Relaxed crystal structures

Na2Ba2UO2S4 (P-1), relaxed in r2SCAN:
{"group": "P-1", "cell": {"a": 6.394, "b": 6.744, "c": 6.793, "alpha": 81.21, "beta": 67.13, "gamma": 72.77}, "sites": [["Na", "2i", 0.1291, 0.4063, 0.2104], ["Ba", "2i", 0.4187, 0.8095, 0.3247], ["U", "1a", 0, 0, 0], ["O", "2i", 0.2353, 0.0845, 0.0445], ["S", "2i", 0.1016, 0.1988, 0.6177], ["S", "2i", 0.319, 0.6576, 0.8196]]}

Na2Ba3Sc2O5Se2 (I4/mmm), relaxed in r2SCAN:
{"group": "I4/mmm", "cell": {"a": 4.246, "c": 29.595}, "sites": [["Ba", "2b", 0, 0, 0.5], ["Ba", "4e", 0, 0, 0.3688], ["Sc", "4e", 0, 0, 0.0663], ["O", "8g", 0, 0.5, 0.0746], ["O", "2a", 0, 0, 0], ["Na", "4d", 0, 0.5, 0.25], ["Se", "4e", 0, 0, 0.1864]]}

Na4BaO3 (P-31m), relaxed in r2SCAN:
{"group": "P-31m", "cell": {"a": 6.648, "c": 6.629}, "sites": [["Na", "2e", 0, 0, 0.1859], ["Na", "6k", 0.3457, 0, 0.3793], ["Ba", "2c", "1/3", "2/3", 0], ["O", "6k", 0.3314, 0, 0.7429]]}

Na4BaO3 (R-3), relaxed in r2SCAN:
{"group": "R-3", "cell": {"a": 6.652, "c": 19.903}, "sites": [["Na", "6c", 0, 0, 0.062], ["Ba", "6c", 0, 0, 0.3359], ["O", "18f", 0.3311, 0.003, 0.9143], ["Na", "18f", 0.3561, 0.0074, 0.1267]]}

Na3BaLaO4 (Pm), relaxed in r2SCAN:
{"group": "Pm", "cell": {"a": 6.797, "b": 3.757, "c": 6.03, "beta": 89.68}, "sites": [["Ba", "1a", 0, 0, 0], ["La", "1b", 0.4908, 0.5, -0.063], ["O", "1a", 0.3602, 0, 0.1446], ["O", "1b", 0.7773, 0.5, 0.1929], ["O", "1a", 0.6612, 0, 0.7255], ["O", "1b", 0.176, 0.5, 0.729], ["Na", "1a", 0.6357, 0, 0.3499], ["Na", "1b", 0.8629, 0.5, 0.567], ["Na", "1a", 0.2694, 0, 0.5196]]}

Na4BaO3 (C2/m), relaxed in r2SCAN:
{"group": "C2/m", "cell": {"a": 19.794, "b": 3.856, "c": 9.389, "beta": 134.39}, "sites": [["Ba", "4i", 0.3392, 0, -0.0049], ["O", "4i", 0.9767, 0, 0.2613], ["O", "4i", 0.6461, 0, 0.2733], ["O", "4i", 0.3025, 0, 0.2369], ["Na", "4i", 0.8973, 0, 0.3556], ["Na", "4i", 0.5659, 0, 0.3957], ["Na", "4i", 0.246, 0, 0.3852], ["Na", "4i", 0.0656, 0, 0.1928]]}

Na4BaO3 (C2/m), relaxed in r2SCAN:
{"group": "C2/m", "cell": {"a": 19.766, "b": 3.871, "c": 9.576, "beta": 135.93}, "sites": [["Ba", "4i", 0.3448, 0, 0.0139], ["O", "4i", 0.1847, 0, 0.2417], ["O", "4i", 0.541, 0, 0.2953], ["O", "4i", 0.8569, 0, 0.2354], ["Na", "4i", 0.3366, 0, 0.3521], ["Na", "4i", 0.6861, 0, 0.3782], ["Na", "4i", 0.0211, 0, 0.4061], ["Na", "4i", 0.0516, 0, 0.1866]]}
